Computed properties of TiNbAl (P63/mmc)

The starting structure is a guess, made by putting other elements into another crystal's structure, and relaxing or resizing it with learned potentials.

Method
We optimised the atoms and lattice with plane-wave r2SCAN in VASP, keeping the symmetry. We then ran the hybrid HSE06 (VASP) on the result. For comparison we relaxed it with PBEsol (VASP) and the machine-learned potential MACE-MPA-0.

Computing times, on virtual CPUs of a shared Intel Xeon server
Method | k-points | One run
r2SCAN (VASP) | 9×9×7 | not given
r2SCAN (GPAW) | 9×9×7 | 3.1 min on 2 CPUs
PBEsol (VASP) | 9×9×7 | not given
r2SCAN+rVV10 (VASP) | 9×9×7 | not given
SCAN+rVV10 (VASP) | 9×9×7 | not given
HSE06 (VASP) | 8×8×6 | not given
MACE-MPA-0 | n/a | under 1 s on 1 CPU
One run is the wall time to compute the 6-atom cell from scratch, at fixed geometry with those k-points, plus any analysis of its bands, orbitals and charges, which differs between methods. HSE06 (VASP) takes its exact exchange from every second k-point along each axis.

HSE06 tends to make a metal's bands too wide and its moments too large, so a GGA is often nearer to measurement. The density of states is a broadened average over interpolated bands, and can be 20% or more from the value at the Fermi level itself.

Structure
{"space_group": "P63/mmc (No. 194)", "abc_angstrom": [4.607, 4.607, 5.441], "angles": [90, 90, 120], "sites": [["Al", "2d", 0.6667, 0.3333, 0.25], ["Ti", "2c", 0.3333, 0.6667, 0.25], ["Nb", "2a", 0, 0, 0]]}

Stability
At 0 K, PBEsol finds no imaginary vibration at the zone centre.

Properties
Property | r2SCAN | HSE06 | PBEsol | MACE-MPA-0
Formation energy (eV/atom) | −0.384 | n/a | −0.335 | −0.316
Volume per atom (Å³) | 16.67 | n/a | 16.31 | 16.81
Bulk modulus (GPa) | n/a | n/a | 148 | 164
Density of states at E_F (states/eV per atom) | 0.42 | 0.25 | 0.45 | n/a
Shear modulus (GPa) | n/a | n/a | 81 | 74
Debye temperature from elasticity (K) | n/a | n/a | 494 | 475
Highest phonon at Γ (cm⁻¹) | n/a | n/a | 362 | 348

It has no band gap in r2SCAN, and the states at the Fermi level are mainly Ti d and Nb d. It has none in HSE06 either.